Relaxed structures from a DFT study of Co substituting for Si at the coincidence interface of Si-terminated CoSi2(111) with Ta-terminated WC-type TaN(0001)

They can include metastable forms and reference structures, such as a clean host or a free molecule. Learned potentials proposed many of the starting structures, and made any amorphous part.

A periodic cell (Co36N36Si69Ta48, net moment 0.8 μB), relaxed in r2SCAN with the first 45 atoms held:
189
Lattice="9.3964 3.255 0 -7.5171 6.51 0 -0.1639 0.9145 26.5371" pbc="T T T"
Si 1.687 0.742 0.128
Si -0.131 4.011 0.103
Si 3.576 4.045 0.129
Si 7.318 3.988 0.099
Si -3.946 4.058 0.101
Si -2.024 7.272 0.135
Si 1.707 7.274 0.096
N 1.868 2.199 21.622
N -0.972 2.737 21.575
N 6.531 3.838 21.599
N 3.727 4.382 21.619
N 0.939 4.903 21.608
N -1.88 5.462 21.583
N -4.708 6.033 21.604
N 5.61 6.568 21.572
N -2.832 8.194 21.626
N 2.803 7.103 21.67
N -0.011 7.632 21.677
N 1.852 9.805 21.669
Ta 0.573 3.221 23.025
Ta 5.259 4.99 23.018
Ta -3.072 6.56 23.031
Ta -2.212 3.837 23.082
Ta 8.086 4.396 23.073
Ta 2.438 5.461 23.113
Ta -0.325 5.97 23.085
Ta -5.94 7.055 23.11
Ta 4.397 7.661 23.074
Ta -1.253 8.77 23.114
Ta 3.425 2.756 23.169
Ta 1.547 8.18 23.328
Si 5.187 3.729 25.204
Si 1.699 3.808 25.207
Si 3.328 7.011 25.234
Si -0.369 7.232 25.238
Si -4.138 7.261 25.209
Si 1.672 10.322 25.232
Si -2.219 3.852 25.54
Co -0.35 2.758 25.626
Co -2.204 6.015 25.647
Co 5.301 6.028 25.629
Co -5.937 5.936 25.697
Co 1.456 6.027 25.702
Co -0.284 9.345 25.703
Co 3.421 2.764 26.134
Si -0.169 1.892 1.588
Si -5.803 5.143 1.596
Si -2.03 5.16 1.593
Si 1.707 5.16 1.599
Si 5.466 5.162 1.583
Si -0.157 8.419 1.6
Si 3.599 1.914 1.8
Co 1.685 0.8 2.39
Co -3.912 4.08 2.359
Co -0.165 4.077 2.368
Co 3.595 4.115 2.399
Co 7.347 4.09 2.362
Co -2.006 7.324 2.406
Co 1.716 7.337 2.371
Si -2.04 3.009 3.188
Si 1.707 3.003 3.185
Si 5.488 3.018 3.206
Si -0.14 6.248 3.208
Si -3.914 6.251 3.176
Si 3.602 6.281 3.17
Si 1.687 9.507 3.201
Si 1.716 0.874 4.704
Si -3.9 4.133 4.686
Si 3.598 4.123 4.709
Si -0.16 4.153 4.697
Si 7.36 4.16 4.688
Si -2.02 7.417 4.719
Si 1.709 7.401 4.7
Co 1.7 3.043 5.483
Co -2.019 3.075 5.504
Co 5.507 3.088 5.53
Co -3.888 6.321 5.477
Co -0.167 6.333 5.529
Co 3.608 6.298 5.455
Co 1.694 9.594 5.509
Si -5.787 5.228 6.145
Si 3.61 1.995 6.218
Si 1.723 5.228 6.224
Si -0.167 2.001 6.335
Si -2.025 5.247 6.312
Si 5.502 5.262 6.289
Si -0.16 8.505 6.334
Si 3.651 6.349 7.734
Si -2.007 3.143 7.779
Si 1.703 3.118 7.767
Si 5.542 3.178 7.836
Si -3.833 6.415 7.764
Si -0.185 6.355 7.828
Si 1.691 9.669 7.793
Co -5.744 5.311 8.399
Co 3.649 2.109 8.513
Co 1.744 5.262 8.527
Co -2.035 5.282 8.717
Co 5.536 5.38 8.675
Co -0.131 8.55 8.741
Co -0.189 2.08 8.752
Si 1.812 7.431 9.039
Si 1.757 0.969 9.086
Si 7.344 4.236 9.45
Si -3.978 4.308 9.381
Si 3.608 4.292 9.373
Si -2.098 7.485 9.425
Si -0.105 4.275 9.452
Co -2.011 3.21 10.326
Si -5.875 5.418 10.643
Si 3.411 2.185 10.75
Si 1.579 5.478 10.818
Si -0.498 8.812 10.947
Si 5.293 5.466 10.96
Si -2.129 5.473 11.084
Co 1.507 7.763 11.175
Co 1.396 1.156 11.256
Co -4.008 4.329 11.836
Co 3.409 4.504 11.837
Co 7.035 4.347 11.942
Co -2.379 7.657 11.855
Co -0.238 4.587 12
Si -0.52 2.356 12.05
Si 1.688 3.224 12.188
Si 5.146 3.285 12.231
Si -4.417 6.606 12.196
Si 3.256 6.745 12.221
Si -0.207 6.849 12.235
Si 1.621 9.722 12.214
Ta 3.428 2.723 14.261
Ta -2.211 3.795 14.257
Ta 5.296 4.942 14.253
Ta 2.464 5.383 14.325
Ta -3.118 6.484 14.345
Ta -5.998 7.097 14.29
Ta 1.554 8.078 14.276
Ta -1.237 8.639 14.288
Ta 0.554 3.249 14.438
Ta 8.1 4.337 14.364
Ta 4.388 7.651 14.355
Ta -0.342 5.879 14.47
N 1.869 2.176 15.805
N -0.993 2.707 15.831
N 6.531 3.807 15.774
N 3.731 4.343 15.764
N -1.916 5.402 15.847
N -4.723 6.004 15.796
N 5.606 6.532 15.783
N 2.798 7.044 15.787
N -0.012 7.593 15.812
N -2.817 8.144 15.774
N 1.857 9.755 15.79
N 0.925 4.872 15.88
Ta 3.43 2.724 17.234
Ta -2.226 3.804 17.249
Ta 5.298 4.894 17.224
Ta -5.973 7.064 17.249
Ta 4.357 7.611 17.249
Ta -1.274 8.694 17.242
Ta 0.605 3.259 17.281
Ta 8.115 4.344 17.256
Ta 2.487 5.438 17.261
Ta -0.334 5.98 17.291
Ta -3.156 6.527 17.253
Ta 1.546 8.15 17.256
N 1.867 2.185 18.711
N -0.97 2.725 18.71
N 6.549 3.815 18.699
N 3.737 4.358 18.702
N 0.926 4.904 18.724
N -1.902 5.446 18.713
N -4.722 5.994 18.706
N 5.609 6.533 18.696
N 2.794 7.079 18.722
N -0.016 7.623 18.727
N -2.838 8.166 18.704
N 1.857 9.779 18.72
Ta 5.298 4.912 20.145
Ta 3.426 2.744 20.176
Ta 0.61 3.28 20.162
Ta -2.215 3.827 20.152
Ta 8.117 4.361 20.168
Ta 2.489 5.459 20.182
Ta -0.324 5.999 20.181
Ta -3.151 6.547 20.157
Ta -5.974 7.083 20.179
Ta 4.359 7.635 20.167
Ta 1.546 8.169 20.224
Ta -1.272 8.709 20.178

A periodic cell (Co36N36Si69Ta48), relaxed in r2SCAN with the first 45 atoms held:
189
Lattice="9.3964 3.255 0 -7.5171 6.51 0 -0.1639 0.9145 26.5371" pbc="T T T"
Si 1.687 0.742 0.128
Si -0.131 4.011 0.103
Si 3.576 4.045 0.129
Si 7.318 3.988 0.099
Si -3.946 4.058 0.101
Si -2.024 7.272 0.135
Si 1.707 7.274 0.096
N 1.868 2.199 21.622
N -0.972 2.737 21.575
N 6.531 3.838 21.599
N 3.727 4.382 21.619
N 0.939 4.903 21.608
N -1.88 5.462 21.583
N -4.708 6.033 21.604
N 5.61 6.568 21.572
N -2.832 8.194 21.626
N 2.803 7.103 21.67
N -0.011 7.632 21.677
N 1.852 9.805 21.669
Ta 0.573 3.221 23.025
Ta 5.259 4.99 23.018
Ta -3.072 6.56 23.031
Ta -2.212 3.837 23.082
Ta 8.086 4.396 23.073
Ta 2.438 5.461 23.113
Ta -0.325 5.97 23.085
Ta -5.94 7.055 23.11
Ta 4.397 7.661 23.074
Ta -1.253 8.77 23.114
Ta 3.425 2.756 23.169
Ta 1.547 8.18 23.328
Si 5.187 3.729 25.204
Si 1.699 3.808 25.207
Si 3.328 7.011 25.234
Si -0.369 7.232 25.238
Si -4.138 7.261 25.209
Si 1.672 10.322 25.232
Si -2.219 3.852 25.54
Co -0.35 2.758 25.626
Co -2.204 6.015 25.647
Co 5.301 6.028 25.629
Co -5.937 5.936 25.697
Co 1.456 6.027 25.702
Co -0.284 9.345 25.703
Co 3.421 2.764 26.134
Si -0.161 1.885 1.576
Si -5.796 5.139 1.589
Si -2.027 5.148 1.582
Si 1.711 5.154 1.587
Si 5.471 5.16 1.573
Si -0.154 8.413 1.591
Si 3.608 1.912 1.794
Co -0.157 4.062 2.349
Co 7.355 4.086 2.349
Co 1.698 0.797 2.379
Co -3.908 4.072 2.352
Co 3.599 4.118 2.384
Co -2.001 7.309 2.39
Co 1.721 7.33 2.356
Si -2.032 3.003 3.172
Si 1.717 2.997 3.17
Si 5.492 3.008 3.156
Si -3.908 6.241 3.171
Si -0.13 6.229 3.166
Si 3.606 6.28 3.165
Si 1.699 9.5 3.165
Si 1.744 0.865 4.687
Si -3.89 4.128 4.673
Si -0.142 4.123 4.663
Si 3.593 4.132 4.686
Si 7.377 4.156 4.669
Si -2.012 7.392 4.694
Si 1.736 7.39 4.676
Co 5.495 3.083 5.442
Co 1.716 3.033 5.465
Co -2.003 3.078 5.484
Co -3.88 6.301 5.471
Co -0.136 6.285 5.462
Co 3.621 6.307 5.454
Co 1.731 9.586 5.458
Si 3.623 1.974 6.184
Si -5.774 5.228 6.189
Si 1.748 5.218 6.219
Si 5.507 5.254 6.228
Si -0.149 8.473 6.161
Si -0.149 1.989 6.301
Si -2.007 5.257 6.293
Si 1.705 3.087 7.738
Si 5.495 3.128 7.713
Si -1.979 3.183 7.742
Si 3.654 6.362 7.733
Si 1.722 9.608 7.719
Si -0.101 6.284 7.757
Si -3.854 6.369 7.762
Co -0.168 8.462 8.445
Co 3.629 2.064 8.477
Co 1.831 5.223 8.54
Co -5.792 5.281 8.49
Co 5.567 5.376 8.586
Co -0.182 2.078 8.714
Co -1.98 5.332 8.701
Si 1.739 0.946 9.1
Si 7.368 4.133 9.054
Si 1.744 7.409 9.215
Si 3.749 4.219 9.318
Si -3.935 4.314 9.345
Si -0.038 4.293 9.445
Si -2.068 7.52 9.396
Co -1.989 3.322 10.218
Si -0.058 8.644 10.621
Si 3.386 2.117 10.676
Si 3.534 8.542 10.742
Si 1.951 5.238 10.768
Si 5.605 5.388 10.884
Si -1.98 5.542 11.109
Co 7.785 4.292 11.197
Co 1.305 1.14 11.271
Co 1.689 7.301 11.557
Co -3.886 4.424 11.775
Co 3.881 4.125 11.851
Co -2.392 7.957 11.904
Si -0.594 2.711 12.108
Co 0.153 4.881 12.105
Si 1.828 3.18 12.214
Si 3.714 6.397 12.198
Si -4.401 6.654 12.18
Si 1.76 9.499 12.244
Si 6.069 3.47 12.282
Si -0.405 7.079 12.359
Ta 8.053 4.326 14.237
Ta 3.447 2.713 14.304
Ta -2.203 3.845 14.284
Ta 5.262 4.918 14.312
Ta 2.47 5.414 14.267
Ta -3.124 6.497 14.34
Ta -5.994 7.093 14.317
Ta 4.377 7.656 14.349
Ta 0.578 3.257 14.429
Ta 1.525 8.109 14.364
Ta -1.281 8.614 14.431
Ta -0.327 5.902 14.509
N 1.873 2.186 15.818
N -0.992 2.711 15.799
N 6.535 3.818 15.789
N 3.728 4.347 15.782
N -4.727 6.008 15.806
N 5.604 6.543 15.793
N 2.805 7.05 15.797
N -2.841 8.139 15.838
N 1.84 9.77 15.783
N 0.931 4.877 15.876
N -1.908 5.41 15.863
N -0.024 7.593 15.88
Ta 8.113 4.354 17.241
Ta 5.297 4.902 17.24
Ta 3.423 2.73 17.258
Ta 0.603 3.262 17.278
Ta -2.226 3.805 17.252
Ta 2.488 5.442 17.26
Ta -0.334 5.981 17.315
Ta -3.161 6.527 17.269
Ta -5.98 7.071 17.255
Ta 4.356 7.617 17.255
Ta 1.543 8.156 17.28
Ta -1.277 8.7 17.288
N 1.861 2.188 18.719
N -0.97 2.727 18.707
N 6.553 3.825 18.709
N 3.732 4.364 18.71
N 0.928 4.903 18.728
N -1.905 5.445 18.722
N -4.726 5.997 18.711
N 5.609 6.537 18.702
N 2.794 7.081 18.727
N -0.015 7.624 18.748
N -2.844 8.167 18.723
N 1.853 9.786 18.723
Ta 3.424 2.746 20.184
Ta 0.608 3.281 20.163
Ta -2.216 3.828 20.154
Ta 8.117 4.364 20.168
Ta 5.297 4.915 20.151
Ta 2.488 5.461 20.185
Ta -0.324 5.999 20.19
Ta -3.152 6.547 20.165
Ta -5.976 7.084 20.182
Ta 4.358 7.637 20.17
Ta 1.546 8.171 20.231
Ta -1.273 8.712 20.191

A periodic cell (Co35N36Si70Ta48), relaxed in r2SCAN with the first 45 atoms held:
189
Lattice="9.3964 3.255 0 -7.5171 6.51 0 -0.1639 0.9145 26.5371" pbc="T T T"
Si 1.687 0.742 0.128
Si -0.131 4.011 0.103
Si 3.576 4.045 0.129
Si 7.318 3.988 0.099
Si -3.946 4.058 0.101
Si -2.024 7.272 0.135
Si 1.707 7.274 0.096
N 1.868 2.199 21.622
N -0.972 2.737 21.575
N 6.531 3.838 21.599
N 3.727 4.382 21.619
N 0.939 4.903 21.608
N -1.88 5.462 21.583
N -4.708 6.033 21.604
N 5.61 6.568 21.572
N -2.832 8.194 21.626
N 2.803 7.103 21.67
N -0.011 7.632 21.677
N 1.852 9.805 21.669
Ta 0.573 3.221 23.025
Ta 5.259 4.99 23.018
Ta -3.072 6.56 23.031
Ta -2.212 3.837 23.082
Ta 8.086 4.396 23.073
Ta 2.438 5.461 23.113
Ta -0.325 5.97 23.085
Ta -5.94 7.055 23.11
Ta 4.397 7.661 23.074
Ta -1.253 8.77 23.114
Ta 3.425 2.756 23.169
Ta 1.547 8.18 23.328
Si 5.187 3.729 25.204
Si 1.699 3.808 25.207
Si 3.328 7.011 25.234
Si -0.369 7.232 25.238
Si -4.138 7.261 25.209
Si 1.672 10.322 25.232
Si -2.219 3.852 25.54
Co -0.35 2.758 25.626
Co -2.204 6.015 25.647
Co 5.301 6.028 25.629
Co -5.937 5.936 25.697
Co 1.456 6.027 25.702
Co -0.284 9.345 25.703
Co 3.421 2.764 26.134
Si -0.167 1.861 1.571
Si -5.805 5.115 1.58
Si -2.032 5.122 1.573
Si 1.704 5.127 1.579
Si 5.466 5.137 1.563
Si -0.161 8.385 1.579
Si 3.602 1.871 1.787
Co -3.917 4.045 2.337
Co -0.161 4.033 2.341
Co 7.346 4.055 2.33
Co 1.707 7.296 2.342
Co 1.691 0.766 2.373
Co 3.593 4.082 2.369
Co -2.004 7.273 2.382
Si -2.04 2.966 3.145
Si 5.485 2.967 3.125
Si 3.595 6.244 3.125
Si 1.688 9.463 3.13
Si 1.711 2.961 3.15
Si -3.913 6.204 3.16
Si -0.14 6.191 3.17
Si -3.911 4.065 4.647
Si 7.362 4.087 4.64
Si 1.736 0.808 4.676
Si -0.154 4.06 4.655
Si 3.592 4.064 4.664
Si -2.02 7.311 4.678
Si 1.702 7.322 4.652
Co -2.027 3.002 5.439
Co 1.719 2.98 5.437
Co 5.489 2.989 5.395
Co 3.584 6.242 5.397
Co 1.715 9.511 5.405
Co -3.885 6.228 5.457
Co -0.159 6.212 5.478
Si 5.472 5.165 6.144
Si -0.156 8.411 6.147
Si 3.601 8.413 6.128
Si -0.152 1.91 6.224
Si 3.617 1.901 6.168
Si 1.728 5.149 6.217
Si -2.024 5.155 6.275
Si -2.04 3.016 7.695
Si 1.747 2.998 7.706
Si 5.483 3.013 7.671
Si -3.846 6.279 7.748
Si 3.588 6.269 7.674
Si 1.719 9.504 7.669
Si -0.15 6.22 7.778
Co 5.441 5.199 8.437
Co -0.175 8.402 8.44
Co 3.61 8.438 8.4
Co -0.143 1.927 8.543
Co 3.651 1.967 8.467
Co 1.778 5.151 8.556
Co -2.018 5.135 8.651
Si 7.334 4.108 8.98
Si -5.758 7.36 9.062
Si -3.957 4.123 9.195
Si -0.076 4.111 9.197
Si 1.749 7.362 9.184
Si 3.671 4.126 9.318
Si -2.039 7.374 9.398
Si -5.746 5.296 10.648
Si -0.072 8.653 10.617
Si 3.538 2.051 10.692
Si 5.621 5.337 10.699
Si 1.844 5.246 10.816
Si -1.697 3.644 10.909
Co 7.758 4.431 11.123
Co 1.498 1.083 11.252
Co 1.857 7.41 11.469
Co -3.798 4.321 11.556
Co 3.924 4.14 11.844
Co -2.213 7.867 11.924
Si 3.794 6.387 12.134
Si 1.95 3.156 12.239
Co 0.092 4.606 12.222
Si -4.301 6.55 12.181
Si 1.814 9.56 12.198
Si -0.196 2.296 12.284
Si 6.083 3.502 12.263
Si -2.014 5.589 12.299
Si -0.077 7.034 12.335
Ta 3.478 2.745 14.33
Ta -2.215 3.828 14.312
Ta 8.062 4.331 14.297
Ta 5.278 4.93 14.322
Ta 2.467 5.441 14.252
Ta -5.973 7.117 14.28
Ta 4.396 7.652 14.339
Ta 1.548 8.131 14.348
Ta -3.146 6.58 14.449
Ta -1.261 8.643 14.43
Ta 0.584 3.273 14.489
Ta -0.357 5.936 14.508
N 1.882 2.201 15.827
N -0.984 2.721 15.834
N 6.534 3.826 15.809
N 3.73 4.375 15.789
N -4.737 6.022 15.825
N 5.606 6.559 15.811
N 2.816 7.067 15.79
N 1.853 9.793 15.785
N 0.931 4.912 15.876
N -1.918 5.426 15.878
N -0.008 7.613 15.88
N -2.824 8.174 15.88
Ta 3.426 2.748 17.273
Ta 0.608 3.281 17.295
Ta -2.222 3.821 17.271
Ta 8.118 4.366 17.259
Ta 5.299 4.918 17.251
Ta 2.491 5.46 17.261
Ta -0.329 5.997 17.32
Ta -3.158 6.543 17.298
Ta -5.976 7.085 17.261
Ta 4.357 7.632 17.26
Ta 1.551 8.17 17.28
Ta -1.269 8.713 17.3
N 1.864 2.198 18.727
N -0.967 2.737 18.718
N 6.555 3.834 18.718
N 3.734 4.377 18.716
N 0.931 4.917 18.733
N -1.899 5.455 18.733
N -4.727 6.005 18.721
N 5.61 6.548 18.709
N 2.797 7.091 18.73
N -2.84 8.181 18.736
N 1.857 9.794 18.728
N -0.009 7.634 18.753
Ta 3.425 2.752 20.191
Ta 0.61 3.287 20.169
Ta -2.214 3.833 20.161
Ta 8.118 4.368 20.174
Ta 5.299 4.921 20.156
Ta 2.489 5.467 20.188
Ta -0.322 6.005 20.194
Ta -3.151 6.553 20.173
Ta -5.975 7.09 20.186
Ta 4.359 7.642 20.174
Ta 1.548 8.176 20.233
Ta -1.27 8.717 20.197

A periodic cell (Co36N36Si69Ta48), relaxed in r2SCAN with the first 45 atoms held:
189
Lattice="9.3964 3.255 0 -7.5171 6.51 0 -0.1639 0.9145 26.5371" pbc="T T T"
Si 1.687 0.742 0.128
Si -0.131 4.011 0.103
Si 3.576 4.045 0.129
Si 7.318 3.988 0.099
Si -3.946 4.058 0.101
Si -2.024 7.272 0.135
Si 1.707 7.274 0.096
N 1.868 2.199 21.622
N -0.972 2.737 21.575
N 6.531 3.838 21.599
N 3.727 4.382 21.619
N 0.939 4.903 21.608
N -1.88 5.462 21.583
N -4.708 6.033 21.604
N 5.61 6.568 21.572
N -2.832 8.194 21.626
N 2.803 7.103 21.67
N -0.011 7.632 21.677
N 1.852 9.805 21.669
Ta 0.573 3.221 23.025
Ta 5.259 4.99 23.018
Ta -3.072 6.56 23.031
Ta -2.212 3.837 23.082
Ta 8.086 4.396 23.073
Ta 2.438 5.461 23.113
Ta -0.325 5.97 23.085
Ta -5.94 7.055 23.11
Ta 4.397 7.661 23.074
Ta -1.253 8.77 23.114
Ta 3.425 2.756 23.169
Ta 1.547 8.18 23.328
Si 5.187 3.729 25.204
Si 1.699 3.808 25.207
Si 3.328 7.011 25.234
Si -0.369 7.232 25.238
Si -4.138 7.261 25.209
Si 1.672 10.322 25.232
Si -2.219 3.852 25.54
Co -0.35 2.758 25.626
Co -2.204 6.015 25.647
Co 5.301 6.028 25.629
Co -5.937 5.936 25.697
Co 1.456 6.027 25.702
Co -0.284 9.345 25.703
Co 3.421 2.764 26.134
Si -0.17 1.847 1.578
Si -5.803 5.102 1.59
Si -2.033 5.112 1.586
Si 1.705 5.112 1.591
Si 5.466 5.122 1.579
Si -0.158 8.372 1.589
Si 3.601 1.857 1.795
Co 7.346 4.037 2.346
Co 1.685 0.753 2.382
Co -3.916 4.03 2.353
Co -0.166 4.016 2.357
Co 3.595 4.067 2.39
Co -2.003 7.263 2.396
Co 1.714 7.277 2.356
Si 1.69 9.443 3.15
Si -2.045 2.944 3.17
Si 1.711 2.943 3.171
Si 5.485 2.952 3.171
Si -3.917 6.19 3.172
Si -0.138 6.176 3.179
Si 3.599 6.225 3.168
Si 1.725 0.772 4.69
Si -3.915 4.034 4.68
Si -0.156 4.032 4.683
Si 3.603 4.035 4.702
Si 7.354 4.049 4.666
Si -2.029 7.286 4.706
Si 1.715 7.284 4.678
Co 1.711 9.463 5.426
Co 1.723 2.938 5.465
Co -2.038 2.964 5.479
Co 5.495 2.955 5.463
Co -3.906 6.204 5.471
Co -0.155 6.196 5.484
Co 3.598 6.207 5.462
Si -0.164 1.876 6.232
Si 3.619 1.872 6.231
Si 1.726 5.113 6.239
Si 5.48 5.13 6.238
Si -0.159 8.368 6.246
Si 3.609 8.374 6.208
Si -2.028 5.123 6.271
Si 1.736 9.471 7.649
Si 1.736 2.948 7.749
Si -2.037 2.972 7.78
Si 5.534 2.974 7.755
Si -3.864 6.227 7.76
Si -0.158 6.214 7.784
Si 3.582 6.209 7.759
Co 3.686 1.908 8.548
Co -0.11 8.386 8.538
Co 3.61 8.396 8.517
Co -0.178 1.862 8.574
Co -2.03 5.143 8.622
Co 1.714 5.08 8.559
Co 5.458 5.15 8.554
Si -5.713 7.34 9.111
Si -3.879 4.038 9.342
Si 7.281 4.014 9.326
Si 1.714 7.22 9.286
Si -0.167 4.066 9.379
Si 3.597 4.052 9.355
Si -1.969 7.332 9.412
Co 1.743 9.453 9.974
Si 3.619 1.866 10.81
Si -0.149 1.994 10.818
Si 5.513 5.105 10.817
Si 1.72 5.159 10.84
Si 3.777 8.328 10.755
Si -2.016 5.212 10.902
Co -5.828 7.312 11.306
Co 1.926 7.369 11.558
Co 7.369 3.946 11.685
Co 3.573 4.078 11.787
Co -3.758 3.948 11.862
Co -0.151 4.259 11.91
Si -0.065 6.711 12.042
Si 5.417 2.953 12.119
Co -2.217 7.247 12.07
Si -1.908 2.756 12.248
Si 1.727 2.849 12.237
Si 3.692 6.243 12.154
Si -4.205 6.189 12.293
Si 1.84 9.562 12.31
Ta 5.312 4.935 14.142
Ta 3.457 2.77 14.275
Ta 8.121 4.359 14.34
Ta 2.439 5.436 14.28
Ta -5.955 7.124 14.282
Ta 4.365 7.668 14.322
Ta 1.539 8.106 14.346
Ta -1.202 8.676 14.346
Ta 0.542 3.303 14.418
Ta -2.223 3.894 14.408
Ta -0.393 5.962 14.411
Ta -3.111 6.568 14.481
N 3.742 4.381 15.728
N 1.87 2.219 15.794
N -0.991 2.744 15.843
N 6.553 3.84 15.768
N -4.729 6.013 15.824
N 5.589 6.559 15.779
N 2.795 7.068 15.802
N -2.818 8.196 15.836
N 1.865 9.793 15.789
N 0.912 4.907 15.854
N -1.903 5.472 15.91
N -0.013 7.618 15.851
Ta 3.429 2.756 17.242
Ta 5.298 4.923 17.21
Ta 2.487 5.461 17.246
Ta 0.607 3.288 17.275
Ta -2.223 3.831 17.279
Ta 8.119 4.375 17.254
Ta -0.327 6.006 17.298
Ta -3.159 6.558 17.298
Ta -5.976 7.093 17.253
Ta 4.353 7.632 17.252
Ta 1.549 8.175 17.273
Ta -1.27 8.727 17.266
N 1.866 2.206 18.713
N -0.966 2.743 18.716
N 6.551 3.84 18.7
N 3.737 4.381 18.698
N 0.929 4.921 18.722
N -1.896 5.464 18.731
N -4.729 6.009 18.717
N 5.606 6.547 18.7
N 2.795 7.092 18.725
N -0.013 7.64 18.738
N -2.838 8.192 18.723
N 1.858 9.799 18.724
Ta 5.298 4.922 20.144
Ta 3.426 2.756 20.18
Ta 0.611 3.29 20.162
Ta -2.215 3.836 20.159
Ta 8.117 4.371 20.169
Ta 2.489 5.468 20.18
Ta -0.322 6.009 20.187
Ta -3.151 6.557 20.169
Ta -5.975 7.093 20.182
Ta 4.358 7.643 20.17
Ta 1.547 8.178 20.228
Ta -1.271 8.721 20.186

A periodic cell (Co36N36Si69Ta48), relaxed in r2SCAN with the first 45 atoms held:
189
Lattice="9.3964 3.255 0 -7.5171 6.51 0 -0.1639 0.9145 26.5371" pbc="T T T"
Si 1.687 0.742 0.128
Si -0.131 4.011 0.103
Si 3.576 4.045 0.129
Si 7.318 3.988 0.099
Si -3.946 4.058 0.101
Si -2.024 7.272 0.135
Si 1.707 7.274 0.096
N 1.868 2.199 21.622
N -0.972 2.737 21.575
N 6.531 3.838 21.599
N 3.727 4.382 21.619
N 0.939 4.903 21.608
N -1.88 5.462 21.583
N -4.708 6.033 21.604
N 5.61 6.568 21.572
N -2.832 8.194 21.626
N 2.803 7.103 21.67
N -0.011 7.632 21.677
N 1.852 9.805 21.669
Ta 0.573 3.221 23.025
Ta 5.259 4.99 23.018
Ta -3.072 6.56 23.031
Ta -2.212 3.837 23.082
Ta 8.086 4.396 23.073
Ta 2.438 5.461 23.113
Ta -0.325 5.97 23.085
Ta -5.94 7.055 23.11
Ta 4.397 7.661 23.074
Ta -1.253 8.77 23.114
Ta 3.425 2.756 23.169
Ta 1.547 8.18 23.328
Si 5.187 3.729 25.204
Si 1.699 3.808 25.207
Si 3.328 7.011 25.234
Si -0.369 7.232 25.238
Si -4.138 7.261 25.209
Si 1.672 10.322 25.232
Si -2.219 3.852 25.54
Co -0.35 2.758 25.626
Co -2.204 6.015 25.647
Co 5.301 6.028 25.629
Co -5.937 5.936 25.697
Co 1.456 6.027 25.702
Co -0.284 9.345 25.703
Co 3.421 2.764 26.134
Si -0.176 1.857 1.577
Si -5.808 5.112 1.587
Si -2.04 5.123 1.581
Si 1.701 5.126 1.589
Si 5.462 5.133 1.577
Si -0.163 8.383 1.591
Si 3.592 1.877 1.794
Co -3.921 4.04 2.348
Co -0.173 4.03 2.35
Co 7.343 4.047 2.349
Co 1.677 0.764 2.379
Co 3.588 4.086 2.387
Co -2.014 7.279 2.391
Co 1.709 7.293 2.354
Si -2.051 2.959 3.162
Si 1.702 2.96 3.157
Si 5.475 2.969 3.164
Si -3.926 6.204 3.16
Si -0.146 6.194 3.164
Si 3.593 6.245 3.179
Si 1.684 9.456 3.166
Si 1.709 0.802 4.685
Si -3.929 4.066 4.664
Si -0.171 4.054 4.67
Si 3.591 4.091 4.694
Si 7.348 4.069 4.671
Si -2.051 7.317 4.696
Si 1.705 7.317 4.676
Co 1.72 2.976 5.448
Co -3.934 6.227 5.45
Co -2.059 2.989 5.465
Co 5.463 2.991 5.455
Co -0.173 6.225 5.461
Co 3.592 6.268 5.483
Co 1.717 9.487 5.458
Si -0.175 1.907 6.188
Si 3.596 1.9 6.223
Si -2.045 5.149 6.25
Si 1.715 5.154 6.194
Si 5.463 5.163 6.245
Si -0.173 8.408 6.199
Si 3.59 8.42 6.287
Si 1.716 3.005 7.728
Si 5.464 3.015 7.735
Si -3.901 6.251 7.683
Si 1.705 9.541 7.729
Si -2.127 3.046 7.765
Si -0.179 6.239 7.75
Si 3.605 6.288 7.766
Co -0.25 1.988 8.493
Co 1.723 5.156 8.493
Co -0.166 8.448 8.501
Co 3.628 1.886 8.565
Co -2.071 5.187 8.616
Co 5.429 5.16 8.582
Co 3.647 8.474 8.651
Si 1.734 7.343 9.121
Si -5.873 7.41 9.086
Si -0.146 4.139 9.342
Si 3.57 4.069 9.331
Si 7.319 4.101 9.296
Si -1.949 7.376 9.324
Si -3.939 4.018 9.44
Co -3.804 6.266 10.104
Si -0.169 1.954 10.714
Si 1.813 5.3 10.749
Si 3.556 1.972 10.822
Si -0.166 8.499 10.751
Si -1.921 5.107 10.92
Si 5.443 5.165 10.852
Co -5.877 7.237 11.247
Co 1.985 7.663 11.285
Co 7.233 4.039 11.738
Co 3.51 4.128 11.828
Co 0.021 4.269 11.807
Co -2.015 7.248 11.855
Co -3.68 3.926 11.963
Si 1.72 2.734 12.248
Si 5.332 2.972 12.167
Si 3.63 6.376 12.163
Si 0.277 6.618 12.17
Si -1.735 2.855 12.286
Si -4.322 6.101 12.309
Si 1.738 9.666 12.269
Ta 5.318 4.917 14.153
Ta 3.454 2.753 14.303
Ta 2.466 5.41 14.321
Ta -5.961 7.114 14.253
Ta 4.372 7.641 14.345
Ta 1.57 8.095 14.332
Ta -1.208 8.674 14.344
Ta 0.528 3.286 14.402
Ta 8.114 4.354 14.358
Ta -0.374 5.971 14.424
Ta -3.089 6.559 14.425
Ta -2.235 3.897 14.453
N 3.742 4.372 15.75
N 1.869 2.205 15.788
N 6.551 3.832 15.779
N -4.717 6.013 15.809
N 5.599 6.545 15.803
N 2.803 7.054 15.811
N 0.003 7.613 15.847
N -2.811 8.188 15.837
N 1.866 9.782 15.787
N -0.985 2.736 15.853
N 0.914 4.897 15.857
N -1.909 5.465 15.913
Ta 3.431 2.748 17.246
Ta 5.301 4.915 17.222
Ta -5.971 7.085 17.246
Ta 0.609 3.28 17.275
Ta -2.22 3.825 17.29
Ta 8.124 4.366 17.261
Ta 2.489 5.454 17.257
Ta -0.326 6.001 17.3
Ta -3.157 6.554 17.287
Ta 4.357 7.628 17.257
Ta 1.553 8.169 17.272
Ta -1.267 8.718 17.267
N 1.867 2.2 18.713
N -0.962 2.738 18.721
N 6.553 3.833 18.705
N 3.739 4.374 18.704
N 0.929 4.917 18.724
N -1.895 5.463 18.732
N -4.725 6.006 18.714
N 5.607 6.543 18.707
N 2.796 7.089 18.729
N -0.01 7.636 18.739
N -2.837 8.185 18.722
N 1.861 9.794 18.725
Ta 5.299 4.919 20.148
Ta 3.427 2.752 20.18
Ta 0.612 3.288 20.163
Ta -2.214 3.835 20.162
Ta 8.119 4.368 20.172
Ta 2.49 5.466 20.183
Ta -0.321 6.007 20.188
Ta -3.15 6.555 20.167
Ta -5.974 7.091 20.18
Ta 4.359 7.642 20.172
Ta 1.548 8.176 20.228
Ta -1.27 8.718 20.186
